Relaxed structures from a DFT study of interstitial H in amorphous Ga-Zn oxide (Ga:Zn = 5:1)

They can include metastable forms and reference structures, such as a clean host or a free molecule. Learned potentials proposed many of the starting structures, and made any amorphous part.

A periodic cell (Ga60HO102Zn12, charge -1), relaxed in r2SCAN:
175
Lattice="12.8269 0 0 0 12.8269 0 0 0 12.8269" pbc="T T T"
O 5.026 8.384 0.022
Ga 5.098 12.718 0.244
Ga 1.543 4.07 0.29
O 8.027 5.232 0.326
O 2.366 8.751 0.274
Ga 8.445 9.175 0.547
O 6.758 2.735 0.713
O 10.293 8.804 0.67
Ga 6.332 4.51 0.823
O 5.054 5.759 0.761
Ga 3.84 9.739 0.828
Ga 1.298 11.723 0.841
O 12.823 10.343 0.851
O 11.282 1.036 0.953
O 12.537 4.826 0.989
O 12.735 7.599 1.166
O 3.75 0.645 1.306
O 2.228 5.525 1.325
Ga 10.991 10.425 1.315
Ga 0.237 1.765 1.418
Ga 3.563 2.419 1.466
Ga 5.688 7.493 1.478
O 6.38 12.455 1.527
Ga 1.138 9.012 1.614
O 7.41 8.245 1.84
O 9.182 10.735 1.824
O 2.439 10.742 1.869
Zn 7.159 1.325 1.997
O 1.81 2.879 1.959
Ga 8.742 4.789 1.978
Ga 0.703 6.232 2.103
O 0.884 0.15 2.208
Ga 3.786 5.447 2.289
O 4.931 9.552 2.334
O 4.597 3.659 2.417
Ga 11.416 4.358 2.4
O 10.146 5.895 2.385
Ga 10.448 1.58 2.496
O 9.71 3.335 2.563
O 7.041 4.845 2.656
O 12.122 2.665 2.83
Zn 5.654 11.296 2.881
O 8.83 0.745 3.029
O 4.77 6.846 2.98
O 1.581 7.796 3.038
O 11.685 10.627 3.142
Ga 8.783 11.735 3.286
Ga 12.634 12.141 3.545
Zn 2.771 12.762 3.483
O 12.484 5.526 3.553
Ga 7.71 8.914 3.555
O 6.815 2.175 3.737
Ga 5.971 3.776 3.728
O 11.339 0.552 3.867
Zn 1.898 3.403 3.928
Ga 10.606 6.844 3.893
Zn 4.592 8.561 3.907
O 7.301 10.749 3.865
O 2.904 5.101 4.035
O 9.423 8.371 4.004
O 4.319 11.814 4.159
O 2.938 1.779 4.346
O 11.88 8.13 4.255
Ga 10.764 9.662 4.516
Ga 0.805 7.749 4.697
O 6.446 8.237 4.673
Ga 8.365 1.893 4.76
O 9.652 11.164 4.82
O 1.158 12.115 4.763
Ga 11.942 2.007 4.911
O 0.364 3.347 5.152
O 10.15 2.54 5.331
O 5.512 4.713 5.268
Ga 3.955 5.914 5.278
O 3.606 7.786 5.311
O 10.549 5.649 5.358
Ga 12.401 5 5.582
O 8.266 0.36 5.811
O 1.3 9.217 5.763
Ga 4.865 11.852 5.875
O 0.699 6.428 6
Ga 3.471 1.739 6.068
Ga 8.217 11.19 6.088
O 7.576 2.948 6.169
O 5.008 0.8 6.392
O 12.089 0.812 6.405
Ga 7.039 8.004 6.367
O 11.23 9.753 6.367
O 7.69 6.25 6.542
Ga 3.032 9.122 6.47
Ga 0.84 12.712 6.472
O 8.405 9.221 6.593
Ga 6.871 4.546 6.668
O 6.449 11.228 6.665
Zn 10.272 0.19 6.767
Zn 6.822 1.244 6.936
Ga 9.54 5.951 6.925
O 3.953 10.601 6.881
Ga 0.085 9.759 7.027
O 2.267 0.766 7.133
Ga 10.162 3.099 7.11
O 3.93 5.849 7.143
O 11.793 4.084 7.255
O 3.221 3.032 7.383
O 5.675 8.5 7.508
Ga 9.983 8.908 7.497
O 9.337 11.553 7.573
O 0.782 11.311 7.686
O 9.111 4.403 7.835
Zn 1.099 7.115 7.815
O 10.373 7.204 7.829
O 2.777 8.187 8.044
O 9.942 1.609 8.148
Ga 4.162 4.348 8.181
Ga 4.394 7.36 8.208
Ga 5.746 10.32 8.174
O 6.029 4.244 8.306
O 0.021 8.658 8.466
Ga 2.363 1.774 8.731
O 7.022 0.913 8.785
Ga 12.659 4.156 8.893
O 1.024 5.561 8.874
O 7.288 10.104 9.245
Ga 8.883 10.937 9.216
O 10.098 9.51 9.291
O 4.823 11.518 9.319
Ga 8.711 1.119 9.408
O 0.926 2.772 9.498
O 5.209 6.469 9.53
Ga 1.199 11.458 9.522
Zn 5.41 0.48 9.72
O 1.476 0.398 9.776
O 3.901 1.734 9.819
Zn 9.453 4.149 9.818
O 3.461 4.405 9.914
Ga 11.823 9.252 9.869
Ga 6.397 5.128 10.028
O 11.341 4.241 10.15
O 12.313 11.037 10.138
O 8.173 5.522 10.265
O 5.023 8.991 10.33
Ga 2.064 5.549 10.386
O 2.258 10.251 10.388
O 9.048 12.349 10.364
Ga 4.057 10.529 10.649
O 8.652 2.489 10.66
Ga 0.493 1.54 10.932
O 2.888 7.089 10.885
Zn 6.911 9.264 10.95
O 11.479 1.024 10.989
Ga 4.204 3.084 11.025
O 5.987 3.64 11.141
Ga 4.73 7.326 11.277
O 12.515 8.338 11.262
Zn 1.663 8.561 11.324
O 0.846 4.982 11.615
H 6 6.301 11.602
Ga 11.873 12.104 11.574
O 5.873 0.82 11.652
Ga 7.202 2.154 11.841
Ga 8.716 6.324 11.831
O 8.091 8.019 11.907
Ga 11.721 4.696 11.966
O 10.596 6.273 12.004
Ga 8.773 12.001 12.241
O 0.728 12.583 12.192
Ga 10.329 1.829 12.286
O 7.699 10.546 12.316
O 4.28 11.155 12.412
O 0.612 2.463 12.536
O 10.535 11.403 12.537
O 3.34 3.292 12.625
O 8.672 0.947 12.737
O 10.455 3.564 12.672
Ga 11.502 7.71 12.677

A periodic cell (Ga60HO102Zn12, charge -1), relaxed in HSE06:
175
Lattice="12.8269 0 0 0 12.8269 0 0 0 12.8269" pbc="T T T"
O 5.005 8.37 0.03
Ga 5.104 12.717 0.227
Ga 1.532 4.068 0.295
O 8.043 5.241 0.325
O 2.362 8.765 0.263
Ga 8.453 9.182 0.547
O 6.774 2.738 0.7
O 10.3 8.811 0.654
Ga 6.355 4.511 0.801
O 5.067 5.744 0.757
Ga 3.84 9.737 0.827
O 12.818 10.347 0.875
Ga 1.297 11.722 0.867
O 11.294 1.04 0.979
O 12.531 4.822 0.987
O 12.746 7.599 1.149
O 3.756 0.664 1.247
O 2.221 5.512 1.338
Ga 10.988 10.422 1.321
Ga 0.247 1.766 1.44
Ga 3.561 2.423 1.446
Ga 5.694 7.48 1.463
O 6.365 12.47 1.53
Ga 1.146 9.014 1.608
O 7.403 8.253 1.831
O 9.184 10.708 1.841
O 2.428 10.72 1.871
Zn 7.155 1.33 1.999
O 1.816 2.872 1.967
Ga 8.751 4.792 1.974
Ga 0.7 6.24 2.099
O 0.884 0.147 2.232
Ga 3.791 5.437 2.28
O 4.922 9.563 2.331
O 4.592 3.65 2.417
Ga 11.428 4.363 2.408
O 10.146 5.891 2.404
Ga 10.45 1.587 2.512
O 9.728 3.342 2.541
O 7.05 4.837 2.638
O 12.126 2.671 2.839
Zn 5.639 11.303 2.879
O 8.834 0.743 3.024
O 4.774 6.839 2.958
O 1.562 7.8 3.037
O 11.669 10.644 3.151
Ga 8.773 11.734 3.279
O 12.488 5.534 3.548
Ga 7.71 8.921 3.542
Ga 12.619 12.149 3.558
Zn 2.739 12.763 3.57
O 6.831 2.194 3.734
Ga 5.975 3.785 3.712
O 11.34 0.57 3.88
Zn 1.905 3.406 3.936
Ga 10.597 6.851 3.9
Zn 4.618 8.545 3.895
O 7.294 10.75 3.851
O 2.922 5.096 4.034
O 9.417 8.374 4.003
O 11.868 8.137 4.247
O 4.314 11.823 4.171
O 2.918 1.778 4.39
Ga 10.751 9.667 4.511
Ga 0.786 7.755 4.692
O 6.464 8.233 4.669
Ga 8.358 1.898 4.773
O 9.634 11.16 4.813
O 1.127 12.119 4.792
Ga 11.934 2.022 4.921
O 0.352 3.362 5.147
O 5.526 4.724 5.25
O 10.139 2.55 5.334
Ga 3.964 5.914 5.271
O 3.629 7.781 5.308
O 10.554 5.66 5.364
Ga 12.398 5.008 5.584
O 8.261 0.361 5.807
O 1.304 9.208 5.768
Ga 4.862 11.838 5.883
O 0.689 6.436 5.993
Ga 3.464 1.731 6.102
Ga 8.215 11.186 6.085
O 7.558 2.947 6.173
O 4.993 0.783 6.401
O 12.076 0.83 6.411
Ga 7.049 8.001 6.361
O 11.235 9.752 6.356
O 7.691 6.245 6.539
Ga 3.036 9.103 6.466
Ga 0.818 12.729 6.498
O 8.408 9.219 6.591
Ga 6.863 4.549 6.661
O 6.449 11.216 6.657
Zn 10.252 0.204 6.766
Zn 6.81 1.241 6.931
Ga 9.536 5.95 6.926
O 3.961 10.578 6.875
Ga 0.087 9.767 7.019
Ga 10.174 3.101 7.117
O 3.945 5.838 7.132
O 2.245 0.777 7.16
O 11.801 4.077 7.255
O 3.236 3.023 7.409
O 5.692 8.486 7.516
Ga 9.989 8.913 7.486
O 9.337 11.548 7.559
O 0.763 11.319 7.695
O 9.121 4.403 7.828
Zn 1.093 7.11 7.814
O 10.356 7.211 7.824
O 2.787 8.162 8.032
O 9.93 1.614 8.147
Ga 4.164 4.355 8.19
Ga 4.407 7.346 8.197
Ga 5.76 10.311 8.172
O 6.028 4.254 8.302
O 0.018 8.662 8.451
O 7.016 0.884 8.771
Ga 2.363 1.778 8.757
Ga 12.659 4.154 8.897
O 1.02 5.559 8.881
O 7.3 10.099 9.24
Ga 8.887 10.937 9.2
O 10.112 9.523 9.273
O 4.835 11.501 9.318
Ga 8.694 1.12 9.399
O 0.914 2.761 9.506
O 5.184 6.447 9.533
Ga 1.201 11.46 9.528
Zn 5.405 0.474 9.721
O 1.48 0.395 9.798
O 3.896 1.733 9.844
Zn 9.445 4.148 9.82
O 3.443 4.399 9.91
Ga 11.829 9.253 9.857
Ga 6.397 5.13 10.026
O 11.337 4.263 10.139
O 12.326 11.028 10.155
O 8.168 5.527 10.269
O 5.034 8.985 10.341
O 9.054 12.348 10.342
Ga 2.056 5.546 10.392
O 2.269 10.251 10.37
O 8.6 2.501 10.618
Ga 4.064 10.52 10.647
Ga 0.497 1.535 10.948
O 2.879 7.08 10.895
Zn 6.926 9.263 10.947
O 11.495 1.008 11.011
Ga 4.197 3.1 11.03
O 5.972 3.658 11.149
O 12.51 8.338 11.249
Ga 4.716 7.328 11.276
Zn 1.663 8.566 11.318
O 5.899 0.808 11.644
O 0.84 4.968 11.615
H 6.01 6.327 11.597
Ga 11.894 12.09 11.592
Ga 7.206 2.154 11.832
Ga 8.722 6.331 11.825
O 8.101 8.023 11.91
Ga 11.716 4.698 11.957
O 10.599 6.275 12.008
Ga 8.789 12.006 12.21
O 0.74 12.569 12.212
Ga 10.363 1.809 12.312
O 7.723 10.552 12.311
O 4.292 11.145 12.407
O 0.619 2.449 12.554
O 3.325 3.308 12.621
O 10.456 3.551 12.633
O 10.541 11.422 12.555
O 8.695 0.949 12.703
Ga 11.508 7.714 12.669

A periodic cell (Ga60HO102Zn12, charge -1), relaxed in r2SCAN:
175
Lattice="12.8269 0 0 0 12.8269 0 0 0 12.8269" pbc="T T T"
O 5.486 6.009 0.196
Ga 5.105 12.764 0.2
Ga 1.591 4.088 0.258
O 8.145 5.096 0.269
O 2.377 8.79 0.355
Ga 8.415 9.045 0.378
O 6.68 2.746 0.728
Ga 3.859 9.858 0.719
Ga 6.37 4.55 0.767
Ga 1.314 11.781 0.78
O 11.247 1.054 0.903
O 10.203 8.864 0.876
O 12.568 4.835 0.988
O 0.088 10.36 1.007
O 12.711 7.597 1.142
Ga 5.713 7.648 1.245
O 3.831 0.745 1.326
O 2.242 5.568 1.348
Ga 11.016 10.53 1.322
Ga 0.209 1.789 1.37
Ga 3.61 2.514 1.451
O 6.388 12.467 1.475
Ga 1.098 8.94 1.678
O 2.674 11.042 1.741
O 9.356 11.345 1.69
O 7.446 8.214 1.757
O 1.848 2.934 1.949
Zn 7.116 1.346 2.03
Ga 8.768 4.825 1.976
O 0.843 0.18 2.13
Ga 0.646 6.199 2.075
O 4.973 9.45 2.163
O 4.623 3.875 2.311
Ga 11.417 4.345 2.376
O 10.177 5.932 2.367
Ga 10.435 1.592 2.467
Ga 3.599 5.481 2.544
O 9.723 3.37 2.56
O 7.04 4.957 2.582
O 4.76 6.846 2.637
O 12.124 2.661 2.776
Zn 5.715 11.22 2.793
O 8.803 0.859 3.112
O 1.563 7.752 3.062
O 11.655 10.622 3.179
Zn 2.957 12.683 3.271
Ga 8.813 11.829 3.356
Ga 7.751 8.854 3.49
Ga 12.659 12.142 3.491
O 12.488 5.511 3.557
O 7.379 10.672 3.641
O 6.764 2.279 3.724
Ga 5.987 3.899 3.679
O 11.345 0.536 3.83
Zn 4.666 8.423 3.799
Zn 1.859 3.288 3.94
Ga 10.638 6.829 3.911
O 9.453 8.364 3.987
O 4.421 11.699 4.128
O 2.901 5.059 4.231
O 3.018 1.73 4.26
O 11.888 8.127 4.326
O 6.483 8.176 4.607
Ga 10.751 9.674 4.56
Ga 0.801 7.676 4.744
O 1.227 12.068 4.654
Ga 8.302 1.859 4.783
O 9.614 11.164 4.877
Ga 11.886 1.92 4.959
O 0.323 3.262 5.137
O 3.65 7.709 5.235
O 5.536 4.771 5.261
O 10.559 5.597 5.345
O 10.124 2.465 5.372
Ga 3.954 5.88 5.521
Ga 12.394 4.929 5.605
O 7.986 0.28 5.7
O 1.357 9.106 5.812
Ga 4.91 11.75 5.874
Ga 3.52 1.697 5.999
O 0.694 6.353 6.036
O 7.568 2.923 6.195
Ga 8.227 11.251 6.195
Ga 7.065 7.987 6.33
O 4.997 0.71 6.387
O 12.162 0.694 6.413
O 11.229 9.816 6.408
Ga 0.957 12.638 6.362
O 7.742 6.228 6.511
Ga 3.123 8.972 6.496
Ga 6.896 4.546 6.649
O 8.425 9.217 6.595
O 6.45 11.101 6.716
Ga 9.574 5.91 6.926
O 3.955 10.511 6.871
Zn 6.783 1.212 6.966
Ga 0.115 9.718 7.009
O 2.277 0.792 7.077
Ga 10.16 3.035 7.133
Zn 10.586 12.821 7.178
O 3.253 3.051 7.268
O 11.801 4.026 7.264
O 4.139 5.934 7.347
O 5.729 8.397 7.496
Ga 9.978 8.886 7.509
O 0.872 11.272 7.603
O 9.257 11.62 7.732
O 9.133 4.365 7.843
O 10.428 7.184 7.781
Zn 1.006 7.051 7.9
O 2.839 8.061 8.066
O 9.999 1.567 8.222
Ga 4.147 4.317 8.183
O 6.048 4.25 8.287
Ga 5.685 10.239 8.261
O 12.781 8.66 8.468
Ga 4.568 7.494 8.626
Ga 2.378 1.793 8.677
O 7.058 1.009 8.821
O 1.199 5.425 8.821
Ga 12.732 4.156 8.885
O 4.775 11.662 9.231
O 10.018 9.479 9.295
O 7.194 10.049 9.411
Ga 8.779 10.889 9.396
Ga 1.159 11.527 9.434
Ga 8.745 1.041 9.478
O 0.934 2.734 9.473
H 2.203 8.034 9.548
Zn 5.423 0.551 9.697
O 3.934 1.841 9.738
O 1.558 0.418 9.759
Zn 9.532 4.083 9.811
O 4.79 9.107 9.821
Ga 11.756 9.339 9.839
O 3.526 4.488 9.901
Ga 6.493 5.025 9.939
O 12.22 11.167 9.91
O 5.462 6.566 10.018
O 11.4 4.319 10.128
O 8.235 5.449 10.24
O 1.705 7.583 10.269
O 2.163 10.395 10.441
Ga 2.151 5.758 10.471
Ga 3.976 10.636 10.499
O 9.05 12.327 10.491
O 8.736 2.452 10.726
O 11.481 1.088 10.942
Ga 0.523 1.53 10.914
Ga 4.236 3.145 10.995
Zn 6.554 9 10.971
O 6.041 3.66 11.144
Ga 11.792 12.142 11.427
O 12.246 8.76 11.462
O 5.839 0.896 11.628
O 0.893 5.032 11.616
Zn 1.376 8.939 11.559
Ga 4.275 6.762 11.702
Ga 8.765 6.235 11.8
O 8.017 7.888 11.819
Ga 7.228 2.139 11.884
Ga 11.785 4.75 11.94
O 10.63 6.33 12.003
O 0.66 12.539 12.106
Ga 10.289 1.874 12.237
O 4.34 11.198 12.274
O 7.73 10.499 12.358
O 10.613 11.263 12.418
O 0.692 2.452 12.516
O 5.053 8.467 12.496
O 3.388 3.359 12.606
Ga 8.826 11.948 12.604
O 10.553 3.594 12.656
O 8.657 0.971 12.808
Ga 11.377 7.805 12.756

A periodic cell (Ga60HO102Zn12, charge -1), relaxed in HSE06:
175
Lattice="12.8269 0 0 0 12.8269 0 0 0 12.8269" pbc="T T T"
O 5.496 6.008 0.195
Ga 5.105 12.765 0.198
Ga 1.58 4.085 0.261
O 8.158 5.121 0.284
O 2.367 8.822 0.354
Ga 8.417 9.047 0.372
O 6.697 2.761 0.719
Ga 3.858 9.87 0.719
Ga 6.392 4.562 0.767
Ga 1.309 11.779 0.796
O 11.242 1.066 0.915
O 10.207 8.871 0.86
O 12.557 4.831 0.986
O 0.09 10.358 1.043
O 12.711 7.585 1.125
Ga 5.709 7.654 1.236
O 3.85 0.767 1.32
Ga 11.014 10.531 1.329
Ga 0.204 1.789 1.374
Ga 3.607 2.527 1.437
O 2.231 5.558 1.359
O 6.378 12.478 1.478
O 7.44 8.226 1.748
Ga 1.085 8.92 1.667
O 2.699 11.078 1.727
O 9.363 11.352 1.69
O 1.85 2.932 1.947
Zn 7.117 1.353 2.029
Ga 8.774 4.832 1.986
O 0.826 0.178 2.133
Ga 0.637 6.194 2.073
O 4.969 9.449 2.155
O 4.62 3.872 2.315
Ga 11.422 4.35 2.387
O 10.177 5.931 2.39
Ga 10.441 1.603 2.481
Ga 3.598 5.475 2.541
O 9.733 3.378 2.552
O 7.045 4.95 2.581
O 4.754 6.843 2.619
O 12.128 2.668 2.769
Zn 5.722 11.216 2.79
O 8.811 0.862 3.119
O 1.541 7.751 3.059
O 11.635 10.643 3.187
Zn 2.982 12.688 3.265
Ga 8.818 11.831 3.353
Ga 7.756 8.856 3.482
Ga 12.653 12.15 3.5
O 12.486 5.516 3.555
O 7.39 10.669 3.622
O 6.775 2.288 3.721
Ga 5.987 3.898 3.672
O 11.355 0.557 3.84
Zn 4.686 8.407 3.793
Zn 1.859 3.281 3.943
Ga 10.636 6.836 3.921
O 9.455 8.368 3.983
O 4.435 11.7 4.132
O 2.911 5.056 4.229
O 3.006 1.723 4.283
O 11.883 8.133 4.32
O 6.499 8.176 4.604
Ga 10.745 9.679 4.561
Ga 0.787 7.677 4.742
O 1.207 12.063 4.669
Ga 8.296 1.855 4.79
O 9.603 11.162 4.877
Ga 11.879 1.921 4.986
O 0.304 3.268 5.128
O 5.54 4.776 5.249
O 3.661 7.707 5.232
O 10.116 2.465 5.384
O 10.564 5.61 5.357
Ga 3.959 5.88 5.512
Ga 12.388 4.931 5.611
O 7.979 0.28 5.702
O 1.358 9.09 5.822
Ga 4.912 11.739 5.876
Ga 3.511 1.682 6.016
O 0.682 6.355 6.03
O 7.557 2.926 6.193
Ga 8.229 11.255 6.198
Ga 7.074 7.985 6.326
O 4.986 0.696 6.389
O 12.159 0.695 6.424
O 11.233 9.805 6.403
Ga 0.95 12.637 6.371
O 7.741 6.223 6.505
Ga 3.126 8.96 6.495
Ga 6.887 4.548 6.64
O 8.429 9.213 6.591
O 6.453 11.09 6.708
Ga 9.567 5.911 6.93
O 3.964 10.494 6.862
Zn 6.772 1.213 6.963
Ga 0.116 9.716 7.008
O 2.261 0.795 7.092
Ga 10.157 3.037 7.14
Zn 10.584 0.008 7.205
O 3.264 3.035 7.285
O 11.803 4.015 7.264
O 4.135 5.926 7.333
O 5.743 8.39 7.496
Ga 9.978 8.89 7.508
O 0.861 11.271 7.608
O 9.26 11.612 7.729
O 9.138 4.367 7.844
O 10.402 7.189 7.789
Zn 1.012 7.046 7.898
O 2.853 8.049 8.063
O 9.986 1.575 8.231
Ga 4.143 4.321 8.179
O 6.042 4.261 8.279
Ga 5.697 10.233 8.259
O 12.777 8.656 8.462
Ga 4.579 7.491 8.62
Ga 2.373 1.794 8.69
O 7.05 0.998 8.815
O 1.183 5.426 8.833
Ga 12.725 4.153 8.887
O 4.791 11.652 9.231
O 10.029 9.489 9.287
O 7.205 10.042 9.404
Ga 8.782 10.888 9.392
Ga 1.163 11.529 9.436
Ga 8.729 1.039 9.48
O 0.924 2.731 9.474
H 2.22 8.016 9.536
Zn 5.415 0.551 9.703
O 1.541 0.42 9.766
O 3.916 1.834 9.761
Zn 9.526 4.078 9.821
O 4.803 9.105 9.815
Ga 11.761 9.337 9.834
O 3.517 4.489 9.892
Ga 6.487 5.021 9.935
O 12.232 11.159 9.92
O 5.459 6.559 10.007
O 11.396 4.333 10.122
O 8.225 5.441 10.253
O 1.723 7.578 10.262
O 2.179 10.401 10.426
Ga 2.141 5.751 10.476
Ga 3.991 10.631 10.496
O 9.052 12.325 10.479
O 8.711 2.449 10.716
Ga 0.517 1.534 10.918
O 11.487 1.08 10.958
Ga 4.225 3.157 10.992
Zn 6.563 8.977 10.951
O 6.027 3.659 11.133
Ga 11.809 12.137 11.434
O 12.254 8.759 11.454
Zn 1.39 8.941 11.539
O 5.844 0.896 11.632
O 0.884 5.024 11.621
Ga 4.271 6.75 11.707
Ga 8.768 6.238 11.798
O 8.025 7.89 11.817
Ga 7.224 2.139 11.88
Ga 11.778 4.752 11.935
O 10.631 6.337 12
O 0.669 12.524 12.115
Ga 10.294 1.864 12.248
O 4.354 11.194 12.267
O 7.752 10.504 12.358
O 10.627 11.276 12.43
O 0.693 2.443 12.522
O 5.038 8.457 12.495
O 3.375 3.365 12.6
O 10.545 3.59 12.621
Ga 8.84 11.948 12.607
Ga 11.38 7.811 12.744
O 8.664 0.966 12.791

A periodic cell (Ga60HO102Zn12, charge -1), relaxed in r2SCAN:
175
Lattice="12.8269 0 0 0 12.8269 0 0 0 12.8269" pbc="T T T"
Ga 1.532 4.08 0.231
O 5.763 5.837 0.219
O 2.346 8.966 0.239
Ga 5.093 12.819 0.274
H 5.028 5.245 0.445
Ga 8.404 9.048 0.443
O 6.964 2.992 0.633
Ga 7.406 4.787 0.729
O 10.232 8.858 0.761
Ga 3.827 9.9 0.845
Ga 1.261 11.814 0.751
O 11.114 1.061 0.922
O 12.481 4.959 0.884
O 0.042 10.399 0.959
O 12.706 7.668 1.083
O 2.217 5.603 1.237
O 3.789 0.804 1.339
Ga 0.091 1.835 1.345
Ga 5.763 7.506 1.331
Ga 10.983 10.533 1.291
Ga 3.564 2.57 1.43
O 6.407 12.572 1.514
Ga 1.107 9.003 1.605
O 9.209 11.177 1.621
Ga 10.946 4.228 1.706
O 7.431 8.217 1.814
O 2.609 11.119 1.77
Zn 7.293 1.488 1.896
O 1.784 2.981 1.897
Ga 0.608 6.229 1.951
O 0.78 0.246 2.074
O 4.503 3.921 2.313
O 4.949 9.533 2.268
O 11.948 2.882 2.547
O 9.418 3.286 2.494
Ga 3.473 5.511 2.547
O 10.127 5.781 2.532
Ga 10.399 1.635 2.561
O 7.17 5.083 2.578
O 4.735 6.794 2.665
Zn 5.756 11.278 2.824
O 1.726 7.906 2.956
O 8.794 0.793 3.125
O 11.542 10.78 3.111
Zn 2.94 12.721 3.214
Ga 8.782 11.777 3.299
Ga 8.804 4.783 3.43
Ga 5.942 4.002 3.516
Ga 12.647 12.206 3.455
O 6.807 2.411 3.61
O 12.756 5.95 3.618
Ga 7.783 8.806 3.578
O 7.37 10.633 3.714
O 11.454 0.703 3.842
Ga 10.941 6.858 3.832
Zn 4.652 8.434 3.809
Zn 1.811 3.312 3.878
O 9.528 8.359 3.945
O 4.423 11.816 4.094
O 2.947 1.753 4.234
O 2.777 5.105 4.208
O 11.998 8.326 4.24
Ga 10.755 9.72 4.525
Ga 0.85 7.566 4.582
O 6.474 8.132 4.649
O 1.192 12.046 4.626
Ga 8.158 1.826 4.805
O 9.624 11.211 4.846
O 0.27 3.318 5.028
Ga 11.855 1.979 5.11
O 8.344 5.037 5.138
O 5.448 4.762 5.165
O 10.795 5.697 5.304
O 3.71 7.709 5.282
O 10.044 2.432 5.364
Ga 3.913 5.859 5.457
O 7.833 0.236 5.654
Ga 12.467 4.97 5.654
O 1.358 9.031 5.769
Ga 4.85 11.807 5.839
Ga 3.452 1.699 5.967
O 0.818 6.353 6.049
Ga 8.178 11.247 6.109
O 7.459 2.792 6.289
Ga 0.924 12.571 6.342
O 4.918 0.734 6.44
Ga 6.941 4.578 6.443
Ga 6.965 8.033 6.417
O 11.194 9.812 6.399
O 12.166 0.701 6.466
Ga 3.088 9.012 6.48
Ga 9.352 5.911 6.605
O 8.346 9.278 6.55
O 6.386 11.137 6.664
O 3.88 10.582 6.838
Ga 0.091 9.632 6.934
O 2.223 0.764 7.04
Zn 6.72 1.16 7.045
O 7.434 6.376 7.018
Ga 10.012 3.054 7.097
Zn 10.564 0.024 7.154
O 11.784 3.896 7.209
O 3.144 3.038 7.255
O 3.968 5.843 7.304
Ga 9.911 8.843 7.424
O 10.258 7.126 7.569
O 5.591 8.525 7.565
O 0.825 11.203 7.574
O 9.232 11.658 7.639
O 9.094 4.434 7.785
Zn 1.144 7.109 7.81
Ga 4.169 4.213 8.138
O 2.838 8.123 8.097
O 9.943 1.585 8.204
O 6.016 4.247 8.175
Ga 5.66 10.342 8.189
Ga 4.475 7.32 8.386
O 12.824 8.618 8.45
Ga 2.306 1.755 8.635
Ga 12.618 4.095 8.831
O 0.952 5.529 8.834
O 7.03 0.94 8.907
O 10.013 9.462 9.226
O 7.214 10.139 9.268
Ga 8.834 10.932 9.278
O 4.748 11.602 9.284
Ga 1.149 11.459 9.399
Ga 8.743 1.068 9.499
O 0.928 2.774 9.482
O 1.437 0.393 9.684
Zn 5.366 0.533 9.734
O 3.86 1.797 9.702
Zn 9.458 4.229 9.705
Ga 6.477 5.023 9.807
Ga 11.754 9.298 9.773
O 3.494 4.455 9.87
O 5.33 6.53 9.883
O 12.214 11.112 9.933
O 11.324 4.247 10.119
Ga 2.039 5.522 10.291
O 8.155 5.489 10.308
O 4.903 9.088 10.265
O 2.188 10.32 10.38
O 9.084 12.313 10.451
Ga 3.979 10.655 10.628
O 8.765 2.495 10.742
Ga 0.474 1.523 10.898
O 6.006 3.599 10.932
O 2.722 7.129 10.87
Zn 6.868 9.23 10.918
O 11.422 1.112 10.953
Ga 4.221 3.084 10.97
Ga 4.478 7.533 11.242
O 12.414 8.499 11.259
Zn 1.549 8.669 11.318
Ga 11.76 12.154 11.394
O 0.856 4.996 11.561
O 5.706 1.021 11.682
Ga 7.156 2.239 11.792
Ga 11.757 4.816 11.841
O 7.964 7.879 11.883
Ga 8.642 6.148 11.991
O 10.569 6.329 11.969
O 0.632 12.579 12.064
Ga 10.193 1.87 12.244
O 7.706 10.467 12.306
O 4.349 11.233 12.375
O 10.59 11.284 12.406
O 0.597 2.48 12.488
O 3.35 3.397 12.558
Ga 11.411 7.807 12.643
Ga 8.796 11.93 12.558
O 10.525 3.639 12.723
O 8.57 0.932 12.758
O 4.983 8.389 12.767
